Relaxed structures from a DFT study of an adlayer of IrCp on Si-terminated IrSi(011) (axes b < a < c)

They can include metastable forms and reference structures, such as a clean host or a free molecule. Learned potentials proposed many of the starting structures, and made any amorphous part.

A slab (C20H20Ir52Si48), relaxed in rev-vdW-DF2 with the first 48 atoms held:
140
Lattice="13.176 0 0 -5.5698 11.9409 0 0 0 27.5" pbc="T T F"
Si 6.923 2.416 6
Si -0.296 2.818 6
Si 2.237 5.401 6
Si 8.194 5.803 6
Si -2.449 8.386 6
Si 3.507 8.788 6
Si 6.04 11.371 6
Si -1.179 11.774 6
Ir 0.398 0.6 6.788
Ir 4.62 2.107 6.788
Ir 8.888 3.585 6.788
Ir -0.066 5.092 6.788
Ir 4.201 6.571 6.788
Ir 8.423 8.078 6.788
Ir -0.485 9.556 6.788
Ir 3.737 11.063 6.788
Ir 6.696 0.194 7.05
Ir 10.963 1.672 7.05
Ir 2.009 3.179 7.05
Ir 6.277 4.657 7.05
Ir -2.677 6.164 7.05
Ir 1.59 7.643 7.05
Ir 5.812 9.15 7.05
Ir -3.096 10.628 7.05
Si 2.703 0.961 7.837
Si 8.66 1.364 7.837
Si 11.193 3.947 7.837
Si 3.973 4.349 7.837
Si 6.506 6.932 7.837
Si -0.713 7.334 7.837
Si 1.82 9.917 7.837
Si 7.777 10.319 7.837
Si 12.434 0.724 8.916
Si 5.215 1.126 8.916
Si 7.747 3.709 8.916
Si 0.528 4.111 8.916
Si 3.061 6.694 8.916
Si 9.018 7.096 8.916
Si -1.625 9.68 8.916
Si 4.331 10.082 8.916
Ir 10.131 0.415 9.704
Ir 1.222 1.894 9.704
Ir 5.444 3.401 9.704
Ir 9.712 4.879 9.704
Ir 0.758 6.386 9.704
Ir 5.025 7.864 9.704
Ir -3.929 9.371 9.704
Ir 0.339 10.849 9.704
Ir 7.506 1.494 9.928
Ir -1.375 2.963 9.904
Ir 2.825 4.485 9.913
Ir 7.115 5.941 9.929
Ir -1.867 7.464 9.928
Ir 2.428 8.934 9.904
Ir 6.628 10.456 9.914
Ir -2.258 11.912 9.929
Si 9.497 2.651 10.649
Si 0.125 8.621 10.649
Si 3.508 2.273 10.652
Si -1.199 5.245 10.701
Si 4.822 5.61 10.699
Si 7.311 8.244 10.651
Si 2.604 11.216 10.701
Si -4.551 11.581 10.7
Si 0.041 1.994 11.861
Si 5.993 2.307 11.879
Si 8.496 4.902 11.876
Si 1.351 5.347 11.864
Si 3.844 7.964 11.861
Si -3.381 8.277 11.879
Si -0.877 10.873 11.876
Si 5.154 11.317 11.864
Ir 10.887 1.71 12.394
Ir 2.087 3.124 12.442
Ir 1.514 7.681 12.397
Ir 5.891 9.094 12.444
Ir 6.731 0.087 12.524
Ir 6.168 4.639 12.514
Ir -2.642 6.057 12.525
Ir -3.205 10.61 12.515
Ir 4.031 1.118 12.632
Ir 7.835 7.088 12.63
Ir 8.258 2.632 12.664
Ir -0.58 4.184 12.705
Ir 3.601 5.721 12.704
Ir -1.116 8.602 12.662
Ir 3.223 10.154 12.704
Ir 7.404 11.691 12.704
Si 8.971 0.451 13.508
Si 1.748 0.864 13.509
Si 4.313 3.477 13.465
Si 10.251 3.881 13.47
Si -0.401 6.421 13.509
Si 5.55 6.835 13.508
Si 8.116 9.447 13.465
Si 0.879 9.852 13.467
Ir 9.866 2.087 14.938
Ir 0.481 8.063 14.939
Ir 3.006 2.213 14.961
Ir 6.815 8.176 14.962
H 11.781 0.333 16.265
H -0.903 3.002 16.331
H 2.365 6.309 16.318
H 2.881 8.974 16.352
C 11.058 1.108 16.511
C 11.318 2.525 16.545
C 1.645 7.094 16.541
H 5.363 1.722 16.638
H 9.166 7.604 16.621
C 1.919 8.509 16.559
C 4.305 1.955 16.734
H 7.091 5.859 16.743
C 8.116 7.869 16.726
C 9.674 0.907 16.85
C 3.231 0.997 16.793
C 3.729 3.27 16.822
H 4.28 4.208 16.804
C 7.015 6.943 16.784
C 7.582 9.2 16.827
H 8.16 10.121 16.812
H -2.23 11.856 16.76
C 1.997 1.728 16.905
C 2.304 3.13 16.899
C 10.086 3.191 16.88
H -0.266 5.96 16.933
C 0.255 6.912 16.863
C 5.803 7.71 16.906
C 6.153 9.103 16.909
C 0.69 9.191 16.87
H 3.594 11.89 16.912
H 1.001 1.297 16.982
H 1.585 3.942 16.969
H 9.947 4.264 16.981
H 4.796 7.309 16.986
C -0.339 8.205 17.04
H 5.46 9.936 16.99
H 0.559 10.267 16.954
C 9.07 2.192 17.051
H 8.031 2.377 17.314
H -1.379 8.403 17.285

A slab (C25H25Ir53Si48), relaxed in rev-vdW-DF2 with the first 48 atoms held:
151
Lattice="13.176 0 0 -5.5698 11.9409 0 0 0 27.5" pbc="T T F"
Si 6.923 2.416 6
Si -0.296 2.818 6
Si 2.237 5.401 6
Si 8.194 5.803 6
Si -2.449 8.386 6
Si 3.507 8.788 6
Si 6.04 11.371 6
Si -1.179 11.774 6
Ir 0.398 0.6 6.788
Ir 4.62 2.107 6.788
Ir 8.888 3.585 6.788
Ir -0.066 5.092 6.788
Ir 4.201 6.571 6.788
Ir 8.423 8.078 6.788
Ir -0.485 9.556 6.788
Ir 3.737 11.063 6.788
Ir 6.696 0.194 7.05
Ir 10.963 1.672 7.05
Ir 2.009 3.179 7.05
Ir 6.277 4.657 7.05
Ir -2.677 6.164 7.05
Ir 1.59 7.643 7.05
Ir 5.812 9.15 7.05
Ir -3.096 10.628 7.05
Si 2.703 0.961 7.837
Si 8.66 1.364 7.837
Si 11.193 3.947 7.837
Si 3.973 4.349 7.837
Si 6.506 6.932 7.837
Si -0.713 7.334 7.837
Si 1.82 9.917 7.837
Si 7.777 10.319 7.837
Si 12.434 0.724 8.916
Si 5.215 1.126 8.916
Si 7.747 3.709 8.916
Si 0.528 4.111 8.916
Si 3.061 6.694 8.916
Si 9.018 7.096 8.916
Si -1.625 9.68 8.916
Si 4.331 10.082 8.916
Ir 10.131 0.415 9.704
Ir 1.222 1.894 9.704
Ir 5.444 3.401 9.704
Ir 9.712 4.879 9.704
Ir 0.758 6.386 9.704
Ir 5.025 7.864 9.704
Ir -3.929 9.371 9.704
Ir 0.339 10.849 9.704
Ir 7.515 1.504 9.901
Ir 11.793 2.959 9.934
Ir 2.841 4.503 9.922
Ir 7.105 5.954 9.95
Ir -1.858 7.469 9.902
Ir 2.416 8.926 9.944
Ir 6.629 10.455 9.922
Ir -2.257 11.92 9.924
Si 3.525 2.269 10.651
Si 9.498 2.626 10.713
Si -1.173 5.252 10.656
Si 7.307 8.246 10.689
Si 0.132 8.585 10.724
Si 2.643 11.215 10.662
Si -4.546 11.584 10.68
Si 4.844 5.593 10.766
Si 1.28 5.346 11.839
Si 3.797 7.933 11.773
Si 0.002 1.995 11.863
Si 5.995 2.39 11.877
Si 8.495 4.993 11.881
Si -3.322 8.334 11.85
Si -0.852 10.935 11.871
Si 5.121 11.343 11.862
Ir 6.764 0.147 12.367
Ir 2.051 3.117 12.376
Ir -2.616 6.118 12.391
Ir 5.813 9.138 12.451
Ir -3.17 10.655 12.517
Ir 10.861 1.701 12.568
Ir 4.049 1.18 12.678
Ir 8.255 2.748 12.715
Ir -0.656 4.166 12.692
Ir 6.161 4.703 12.666
Ir 3.482 5.684 12.693
Ir 7.856 7.187 12.713
Ir 1.522 7.639 12.668
Ir -1.071 8.698 12.737
Ir 7.39 11.695 12.672
Ir 3.174 10.153 12.775
Si 1.747 0.871 13.431
Si 8.144 9.476 13.387
Si 8.994 0.525 13.491
Si 10.221 3.865 13.5
Si 0.844 9.87 13.549
Si 4.295 3.482 13.563
Si -0.376 6.463 13.552
Si 5.835 6.673 13.847
Ir 3.951 7.906 14.199
Ir 2.746 2.371 14.941
Ir -1.908 5.378 14.959
Ir 6.598 8.659 15.013
Ir 1.868 11.429 14.954
H 2.563 5.935 15.22
H 6.581 2.157 15.792
C 3.002 6.768 15.797
H 5.535 11.29 15.797
H -4.946 11.015 15.872
H 4.833 0.112 16.017
H 0.146 1.367 16.016
H 8.812 6.554 15.992
H 1.146 8.033 16.027
H 0.619 4.019 16.06
C 6.802 1.182 16.226
C 6.085 10.458 16.237
C 5.869 0.088 16.348
C 7.508 10.308 16.271
C 1.07 1.835 16.351
C 1.315 3.248 16.388
C 9.732 6.111 16.369
C 2.029 7.614 16.505
H -2.028 7.868 16.488
H 9.174 3.948 16.599
C -2.203 6.802 16.618
C 9.93 4.726 16.682
H 4.842 5.749 16.652
C 8.064 0.743 16.752
C 2.272 1.168 16.783
H 8.976 1.334 16.798
C 3.979 6.391 16.835
C 5.509 9.283 16.836
H 2.416 0.093 16.864
C 2.638 3.453 16.9
C 7.817 9.038 16.871
C 0.998 10.923 16.948
C -1.231 5.827 17.045
H 4.45 9.089 16.977
C 3.239 2.172 17.131
H 3.098 4.419 17.086
C -1.877 4.543 17.066
H 8.814 8.648 17.052
C 6.584 8.408 17.232
H 0.574 9.952 17.188
C 2.357 11.321 17.177
H -0.198 6.034 17.32
H -1.417 3.604 17.361
H 4.23 1.992 17.537
H 3.128 10.708 17.633
H 6.473 7.45 17.73
C 2.413 7.74 17.819
C 3.624 6.974 18.024
H 1.9 8.311 18.595
H 4.162 6.898 18.97

A slab (C25H25Ir53Si48), relaxed in rev-vdW-DF2 with the first 48 atoms held:
151
Lattice="13.176 0 0 -5.5698 11.9409 0 0 0 27.5" pbc="T T F"
Si 6.923 2.416 6
Si -0.296 2.818 6
Si 2.237 5.401 6
Si 8.194 5.803 6
Si -2.449 8.386 6
Si 3.507 8.788 6
Si 6.04 11.371 6
Si -1.179 11.774 6
Ir 0.398 0.6 6.788
Ir 4.62 2.107 6.788
Ir 8.888 3.585 6.788
Ir -0.066 5.092 6.788
Ir 4.201 6.571 6.788
Ir 8.423 8.078 6.788
Ir -0.485 9.556 6.788
Ir 3.737 11.063 6.788
Ir 6.696 0.194 7.05
Ir 10.963 1.672 7.05
Ir 2.009 3.179 7.05
Ir 6.277 4.657 7.05
Ir -2.677 6.164 7.05
Ir 1.59 7.643 7.05
Ir 5.812 9.15 7.05
Ir -3.096 10.628 7.05
Si 2.703 0.961 7.837
Si 8.66 1.364 7.837
Si 11.193 3.947 7.837
Si 3.973 4.349 7.837
Si 6.506 6.932 7.837
Si -0.713 7.334 7.837
Si 1.82 9.917 7.837
Si 7.777 10.319 7.837
Si 12.434 0.724 8.916
Si 5.215 1.126 8.916
Si 7.747 3.709 8.916
Si 0.528 4.111 8.916
Si 3.061 6.694 8.916
Si 9.018 7.096 8.916
Si -1.625 9.68 8.916
Si 4.331 10.082 8.916
Ir 10.131 0.415 9.704
Ir 1.222 1.894 9.704
Ir 5.444 3.401 9.704
Ir 9.712 4.879 9.704
Ir 0.758 6.386 9.704
Ir 5.025 7.864 9.704
Ir -3.929 9.371 9.704
Ir 0.339 10.849 9.704
Ir 7.522 1.502 9.921
Ir 11.775 2.936 9.938
Ir 7.117 5.952 9.945
Ir -1.859 7.462 9.892
Ir 2.43 8.933 9.931
Ir 6.641 10.491 9.901
Ir -2.272 11.913 9.909
Ir 2.842 4.502 9.957
Si 7.303 8.258 10.625
Si 3.51 2.259 10.665
Si -1.146 5.217 10.684
Si 4.807 5.655 10.705
Si 0.136 8.59 10.678
Si 2.639 11.226 10.669
Si -4.56 11.588 10.709
Si 9.534 2.584 10.773
Si -0.069 2.03 11.811
Si 8.512 4.976 11.846
Si -3.37 8.327 11.834
Si 6.067 2.365 11.855
Si 1.336 5.364 11.89
Si 3.857 7.925 11.941
Si -0.844 10.94 11.85
Si 5.087 11.434 11.888
Ir -2.625 6.123 12.339
Ir 5.833 9.167 12.313
Ir 6.763 0.157 12.436
Ir 1.995 3.115 12.418
Ir 6.197 4.668 12.412
Ir 1.514 7.67 12.53
Ir -3.185 10.646 12.523
Ir 4.091 1.184 12.677
Ir 7.798 7.174 12.655
Ir -1.107 8.701 12.673
Ir 3.168 10.15 12.697
Ir 7.343 11.741 12.738
Ir 8.326 2.745 12.759
Ir 3.62 5.681 12.774
Ir 10.921 1.719 12.909
Ir -0.638 4.22 12.853
Si 1.887 0.818 13.386
Si 4.22 3.402 13.44
Si 8.131 9.472 13.42
Si 0.859 9.823 13.436
Si -0.361 6.52 13.482
Si 8.968 0.496 13.637
Si 10.202 3.981 13.613
Si 5.63 6.715 13.755
Ir 0.22 2.044 14.457
Ir 6.522 8.607 14.861
Ir 5.304 4.667 14.989
Ir -2.054 5.702 14.951
Ir 1.882 11.24 15.001
H 6.522 2.147 15.438
H -2.62 8.536 15.442
H 5.577 11.267 15.418
H 8.111 4.302 15.639
H 3.831 9.237 15.61
H 2.584 2.89 15.903
H 0.495 4.57 15.91
H 8.591 6.763 15.857
C 6.291 3.038 16.016
C -2.515 7.606 16.002
C 5.755 10.338 15.959
C 1.556 2.603 16.109
C 0.445 3.505 16.111
C 7.144 4.197 16.125
C 4.819 9.247 16.062
H -0.541 9.841 16.144
C 9.611 6.641 16.218
H 5.136 0.567 16.338
C 1.059 1.281 16.395
C -0.739 2.739 16.391
H 11.424 3.126 16.416
H 1.665 0.38 16.47
C 0.329 10.41 16.462
C -0.361 1.373 16.561
C -1.322 7.101 16.615
H -0.347 7.581 16.618
C 6.958 9.939 16.639
C 0.388 11.835 16.563
H 7.871 10.52 16.733
H 12.139 0.562 16.804
C 5.1 3.308 16.773
C 5.437 8.207 16.825
H 1.907 8.839 16.792
C 1.624 9.89 16.794
H 4.279 2.619 16.946
C 7.271 0.255 17.023
C 6.487 5.151 16.955
C 10.168 5.556 16.987
H 4.97 7.255 17.054
H 7.618 1.259 17.246
C -1.624 5.836 17.214
H 6.886 6.12 17.222
C 6.763 8.622 17.168
C 2.468 10.993 17.161
C 5.208 4.63 17.321
H 9.627 4.688 17.355
H 3.492 10.924 17.515
H -0.932 5.216 17.777
H 7.491 8.075 17.761
H 4.472 5.109 17.962

A slab (C25H25Ir53Si48), relaxed in rev-vdW-DF2 with the first 48 atoms held:
151
Lattice="13.176 0 0 -5.5698 11.9409 0 0 0 27.5" pbc="T T F"
Si 6.923 2.416 6
Si -0.296 2.818 6
Si 2.237 5.401 6
Si 8.194 5.803 6
Si -2.449 8.386 6
Si 3.507 8.788 6
Si 6.04 11.371 6
Si -1.179 11.774 6
Ir 0.398 0.6 6.788
Ir 4.62 2.107 6.788
Ir 8.888 3.585 6.788
Ir -0.066 5.092 6.788
Ir 4.201 6.571 6.788
Ir 8.423 8.078 6.788
Ir -0.485 9.556 6.788
Ir 3.737 11.063 6.788
Ir 6.696 0.194 7.05
Ir 10.963 1.672 7.05
Ir 2.009 3.179 7.05
Ir 6.277 4.657 7.05
Ir -2.677 6.164 7.05
Ir 1.59 7.643 7.05
Ir 5.812 9.15 7.05
Ir -3.096 10.628 7.05
Si 2.703 0.961 7.837
Si 8.66 1.364 7.837
Si 11.193 3.947 7.837
Si 3.973 4.349 7.837
Si 6.506 6.932 7.837
Si -0.713 7.334 7.837
Si 1.82 9.917 7.837
Si 7.777 10.319 7.837
Si 12.434 0.724 8.916
Si 5.215 1.126 8.916
Si 7.747 3.709 8.916
Si 0.528 4.111 8.916
Si 3.061 6.694 8.916
Si 9.018 7.096 8.916
Si -1.625 9.68 8.916
Si 4.331 10.082 8.916
Ir 10.131 0.415 9.704
Ir 1.222 1.894 9.704
Ir 5.444 3.401 9.704
Ir 9.712 4.879 9.704
Ir 0.758 6.386 9.704
Ir 5.025 7.864 9.704
Ir -3.929 9.371 9.704
Ir 0.339 10.849 9.704
Ir 7.523 1.505 9.92
Ir 11.773 2.936 9.937
Ir -1.86 7.46 9.889
Ir 2.431 8.933 9.929
Ir 6.642 10.494 9.909
Ir -2.271 11.914 9.907
Ir 2.843 4.504 9.96
Ir 7.114 5.947 9.958
Si 7.297 8.261 10.622
Si 3.515 2.259 10.665
Si -1.148 5.216 10.679
Si 4.819 5.643 10.721
Si 0.132 8.593 10.671
Si 2.639 11.228 10.664
Si -4.555 11.591 10.705
Si 9.529 2.585 10.784
Si -0.066 2.032 11.807
Si -3.367 8.32 11.828
Si 6.07 2.38 11.861
Si 8.5 4.975 11.854
Si 1.33 5.355 11.883
Si 3.856 7.921 11.937
Si -0.842 10.941 11.85
Si 5.09 11.433 11.888
Ir -2.626 6.117 12.334
Ir 5.832 9.162 12.337
Ir 6.768 0.159 12.429
Ir 1.998 3.109 12.412
Ir 6.184 4.681 12.487
Ir 1.509 7.667 12.509
Ir -3.184 10.649 12.522
Ir 7.791 7.17 12.641
Ir 4.093 1.182 12.678
Ir -1.107 8.702 12.67
Ir 3.175 10.145 12.686
Ir 7.344 11.752 12.728
Ir 8.317 2.753 12.779
Ir -0.638 4.217 12.845
Ir 3.6 5.686 12.763
Ir 10.92 1.728 12.897
Si 1.89 0.821 13.394
Si 4.237 3.398 13.432
Si 8.124 9.469 13.356
Si 0.868 9.821 13.42
Si -0.355 6.522 13.476
Si 8.978 0.506 13.619
Si 10.197 3.986 13.61
Si 5.616 6.757 13.788
Ir 0.224 2.055 14.462
Ir -2.038 5.704 14.939
Ir 6.62 8.582 14.885
Ir 5.084 4.784 15.036
Ir 1.923 11.233 14.976
H -2.528 8.531 15.466
H 4.922 10.824 15.552
H 8.608 6.812 15.717
H 7.593 11.2 15.673
H 0.601 4.602 15.84
H 2.597 2.786 15.918
C -2.486 7.587 16.012
C 5.644 10.176 16.047
C 1.552 2.582 16.123
H 7.167 3.082 16.091
C 0.493 3.547 16.074
C 9.598 6.652 16.144
H -0.363 9.618 16.125
C 7.058 10.384 16.139
H 5.059 0.34 16.259
H 11.45 3.285 16.344
C -0.733 2.852 16.361
C 0.446 10.271 16.436
C 0.98 1.305 16.453
H 4.622 2.24 16.526
C 6.343 3.685 16.468
C 0.369 11.697 16.511
H 1.538 0.381 16.587
C -0.436 1.48 16.587
C 4.996 3.244 16.696
C -1.349 7.024 16.68
C 5.349 8.932 16.704
H 12.01 0.715 16.828
C 6.411 5.077 16.822
H 7.299 5.692 16.77
H -0.359 7.468 16.756
H 4.359 8.496 16.799
H 2.159 8.86 16.776
C 7.639 9.263 16.812
C 1.785 9.881 16.773
C 10.07 5.534 16.918
C 7.21 0.25 16.967
H 8.693 9.127 17.038
C 4.221 4.372 17.11
C 2.519 11.064 17.128
H 7.452 1.283 17.191
H 9.48 4.67 17.22
C 5.098 5.499 17.204
C -1.73 5.761 17.233
C 6.583 8.375 17.181
H 3.166 4.375 17.364
H 4.796 6.485 17.533
H 3.54 11.093 17.496
H -1.089 5.108 17.818
H 6.706 7.479 17.778

A slab (C25H25Ir53Si48), relaxed in rev-vdW-DF2 with the first 48 atoms held:
151
Lattice="13.176 0 0 -5.5698 11.9409 0 0 0 27.5" pbc="T T F"
Si 6.923 2.416 6
Si -0.296 2.818 6
Si 2.237 5.401 6
Si 8.194 5.803 6
Si -2.449 8.386 6
Si 3.507 8.788 6
Si 6.04 11.371 6
Si -1.179 11.774 6
Ir 0.398 0.6 6.788
Ir 4.62 2.107 6.788
Ir 8.888 3.585 6.788
Ir -0.066 5.092 6.788
Ir 4.201 6.571 6.788
Ir 8.423 8.078 6.788
Ir -0.485 9.556 6.788
Ir 3.737 11.063 6.788
Ir 6.696 0.194 7.05
Ir 10.963 1.672 7.05
Ir 2.009 3.179 7.05
Ir 6.277 4.657 7.05
Ir -2.677 6.164 7.05
Ir 1.59 7.643 7.05
Ir 5.812 9.15 7.05
Ir -3.096 10.628 7.05
Si 2.703 0.961 7.837
Si 8.66 1.364 7.837
Si 11.193 3.947 7.837
Si 3.973 4.349 7.837
Si 6.506 6.932 7.837
Si -0.713 7.334 7.837
Si 1.82 9.917 7.837
Si 7.777 10.319 7.837
Si 12.434 0.724 8.916
Si 5.215 1.126 8.916
Si 7.747 3.709 8.916
Si 0.528 4.111 8.916
Si 3.061 6.694 8.916
Si 9.018 7.096 8.916
Si -1.625 9.68 8.916
Si 4.331 10.082 8.916
Ir 10.131 0.415 9.704
Ir 1.222 1.894 9.704
Ir 5.444 3.401 9.704
Ir 9.712 4.879 9.704
Ir 0.758 6.386 9.704
Ir 5.025 7.864 9.704
Ir -3.929 9.371 9.704
Ir 0.339 10.849 9.704
Ir 7.523 1.504 9.921
Ir 11.774 2.936 9.937
Ir -1.86 7.46 9.89
Ir 2.431 8.933 9.929
Ir 6.641 10.493 9.907
Ir -2.271 11.913 9.906
Ir 2.842 4.502 9.959
Ir 7.116 5.948 9.953
Si 7.298 8.261 10.621
Si 3.513 2.258 10.664
Si -1.148 5.216 10.682
Si 4.815 5.647 10.712
Si 0.133 8.592 10.672
Si 2.639 11.227 10.667
Si -4.556 11.59 10.704
Si 9.532 2.583 10.784
Si -0.069 2.028 11.808
Si -3.367 8.318 11.828
Si -0.842 10.938 11.849
Si 6.07 2.371 11.858
Si 8.505 4.971 11.85
Si 1.33 5.354 11.884
Si 3.858 7.921 11.94
Si 5.088 11.432 11.889
Ir -2.624 6.116 12.34
Ir 5.835 9.16 12.334
Ir 6.767 0.156 12.432
Ir 1.994 3.106 12.416
Ir 6.186 4.674 12.459
Ir 1.512 7.665 12.511
Ir -3.184 10.645 12.52
Ir 7.794 7.163 12.636
Ir 4.091 1.179 12.675
Ir -1.106 8.699 12.67
Ir 3.175 10.146 12.691
Ir 7.342 11.744 12.726
Ir 8.319 2.751 12.776
Ir -0.637 4.214 12.85
Ir 3.603 5.681 12.76
Ir 10.92 1.726 12.901
Si 1.888 0.815 13.392
Si 4.228 3.397 13.423
Si 8.128 9.464 13.366
Si 0.867 9.82 13.42
Si -0.351 6.519 13.477
Si 8.977 0.505 13.627
Si 10.198 3.987 13.616
Si 5.619 6.736 13.777
Ir 0.22 2.037 14.466
Ir -2.027 5.704 14.947
Ir 6.62 8.562 14.877
Ir 5.14 4.75 15.017
Ir 1.917 11.235 14.983
H -2.455 8.543 15.489
H 4.664 10.548 15.604
H 7.263 11.242 15.66
H 8.648 6.868 15.753
H 7.289 3.02 15.854
H 0.726 4.546 15.871
H 2.612 2.607 15.977
C -2.428 7.597 16.032
C 0.553 3.498 16.095
H -0.229 9.43 16.121
C 5.465 9.987 16.084
C 6.846 10.368 16.144
C 1.551 2.467 16.154
C 9.639 6.685 16.17
H 4.947 0.122 16.251
H 4.779 2.112 16.324
H 11.495 3.363 16.322
C 6.475 3.583 16.31
C -0.716 2.873 16.357
C 0.515 10.153 16.436
C 0.896 1.223 16.459
C 0.308 11.565 16.505
H 1.393 0.264 16.584
C -0.508 1.484 16.574
C 5.146 3.103 16.566
H 7.413 5.582 16.709
C -1.296 7.005 16.685
C 5.342 8.713 16.733
H 11.885 0.767 16.796
C 6.539 4.947 16.761
H -0.295 7.422 16.756
H 4.419 8.149 16.834
H 2.345 8.903 16.798
C 7.579 9.316 16.786
C 1.88 9.885 16.786
C 10.094 5.554 16.938
C 7.097 0.233 16.966
H 8.648 9.303 16.983
C 4.376 4.186 17.098
C 2.5 11.13 17.142
H 7.24 1.284 17.192
H 9.492 4.701 17.243
C 5.243 5.317 17.237
C -1.699 5.752 17.241
C 6.646 8.298 17.163
H 3.335 4.151 17.404
H 3.511 11.255 17.519
H 4.953 6.267 17.67
H 6.892 7.405 17.726
H -1.067 5.086 17.82

A slab (C30H30Ir54Si48), relaxed in rev-vdW-DF2 with the first 48 atoms held:
162
Lattice="13.176 0 0 -5.5698 11.9409 0 0 0 27.5" pbc="T T F"
Si 6.923 2.416 6
Si -0.296 2.818 6
Si 2.237 5.401 6
Si 8.194 5.803 6
Si -2.449 8.386 6
Si 3.507 8.788 6
Si 6.04 11.371 6
Si -1.179 11.774 6
Ir 0.398 0.6 6.788
Ir 4.62 2.107 6.788
Ir 8.888 3.585 6.788
Ir -0.066 5.092 6.788
Ir 4.201 6.571 6.788
Ir 8.423 8.078 6.788
Ir -0.485 9.556 6.788
Ir 3.737 11.063 6.788
Ir 6.696 0.194 7.05
Ir 10.963 1.672 7.05
Ir 2.009 3.179 7.05
Ir 6.277 4.657 7.05
Ir -2.677 6.164 7.05
Ir 1.59 7.643 7.05
Ir 5.812 9.15 7.05
Ir -3.096 10.628 7.05
Si 2.703 0.961 7.837
Si 8.66 1.364 7.837
Si 11.193 3.947 7.837
Si 3.973 4.349 7.837
Si 6.506 6.932 7.837
Si -0.713 7.334 7.837
Si 1.82 9.917 7.837
Si 7.777 10.319 7.837
Si 12.434 0.724 8.916
Si 5.215 1.126 8.916
Si 7.747 3.709 8.916
Si 0.528 4.111 8.916
Si 3.061 6.694 8.916
Si 9.018 7.096 8.916
Si -1.625 9.68 8.916
Si 4.331 10.082 8.916
Ir 10.131 0.415 9.704
Ir 1.222 1.894 9.704
Ir 5.444 3.401 9.704
Ir 9.712 4.879 9.704
Ir 0.758 6.386 9.704
Ir 5.025 7.864 9.704
Ir -3.929 9.371 9.704
Ir 0.339 10.849 9.704
Ir 7.51 1.503 9.888
Ir 11.784 2.949 9.926
Ir -1.853 7.466 9.932
Ir 2.432 8.93 9.929
Ir 6.643 10.486 9.909
Ir -2.266 11.918 9.909
Ir 2.845 4.509 9.974
Ir 7.106 5.937 9.974
Si 7.303 8.252 10.622
Si 2.631 11.223 10.628
Si 3.501 2.269 10.687
Si 9.522 2.606 10.699
Si -1.142 5.213 10.718
Si 0.116 8.618 10.686
Si -4.544 11.595 10.679
Si 4.834 5.62 10.766
Si -0.01 2.059 11.798
Si 6.015 2.396 11.849
Si -3.349 8.3 11.846
Si 5.135 11.381 11.823
Si 8.468 4.971 11.856
Si 1.306 5.376 11.937
Si 3.83 7.911 11.899
Si -0.848 10.91 11.879
Ir 6.723 0.143 12.334
Ir 5.795 9.146 12.311
Ir -2.667 6.082 12.355
Ir 1.511 7.675 12.397
Ir 2.006 3.141 12.472
Ir -3.178 10.636 12.502
Ir 6.201 4.671 12.61
Ir 4.085 1.192 12.696
Ir 10.956 1.713 12.748
Ir 8.287 2.686 12.667
Ir 7.767 7.183 12.655
Ir 3.151 10.168 12.675
Ir 7.37 11.739 12.687
Ir 3.617 5.678 12.794
Ir -1.076 8.675 12.76
Ir -0.646 4.233 12.909
Si 8.104 9.464 13.331
Si 1.89 0.804 13.406
Si 9.073 0.498 13.457
Si 4.259 3.397 13.547
Si 10.141 3.84 13.523
Si 0.903 9.869 13.65
Si -0.615 6.47 13.744
Si 5.606 6.729 13.849
Ir 0.2 2.006 14.462
Ir 6.519 8.662 14.86
Ir 1.879 11.66 14.882
Ir -2.426 5.459 14.982
Ir 0.732 7.893 14.951
H 6.167 11.521 15.09
H 6.775 2.463 15.16
Ir 4.975 4.808 15.214
H 3.566 7.789 15.315
H 9.402 7.99 15.423
H 2.169 5.502 15.482
H 7.961 5.702 15.451
H 4.829 0.638 15.606
C 6.281 10.656 15.741
C 6.873 1.579 15.788
H 2.505 3.03 15.794
H 0.246 4.556 15.769
C 2.668 7.644 15.908
C 5.831 0.606 16.035
C 0.319 3.517 16.049
C 8.887 5.873 15.995
C 1.906 6.421 15.997
C 9.655 7.096 15.984
H 4.165 10.001 15.966
C 1.503 2.703 16.054
H -4.669 10.525 16.081
C 5.21 9.828 16.211
C 7.511 10.131 16.268
C 1.116 1.375 16.448
C -0.787 2.682 16.424
C 8.031 1.168 16.525
H 8.996 1.672 16.532
H 11.353 3 16.462
H 1.795 0.534 16.576
C -0.292 1.377 16.683
C 9.593 4.937 16.828
C -2.385 6.921 16.822
C 2.05 8.599 16.761
H 7.18 3.731 16.906
C 0.822 6.659 16.902
H 2.374 9.621 16.872
C 0.785 11.561 16.932
H 12.292 0.536 17.023
H 4.791 2.445 17.043
C 6.209 4.197 17.002
H -1.61 7.666 16.963
C 4.948 3.516 17.078
H 9.277 3.928 17.08
C 5.783 8.822 17.056
C 7.198 8.989 17.075
C 3.936 4.502 17.249
C 5.971 5.593 17.177
H 0.07 5.939 17.195
H 6.728 6.366 17.165
C 2.146 11.893 17.214
C -2.395 5.579 17.311
C 4.572 5.777 17.312
C 0.889 8.013 17.343
H 0.242 10.692 17.29
H 2.877 4.326 17.395
H 4.04 6.705 17.463
H 5.234 8.087 17.626
H 7.913 8.384 17.626
H 2.821 11.357 17.878
H -1.673 5.125 17.985
H 0.215 8.488 18.053
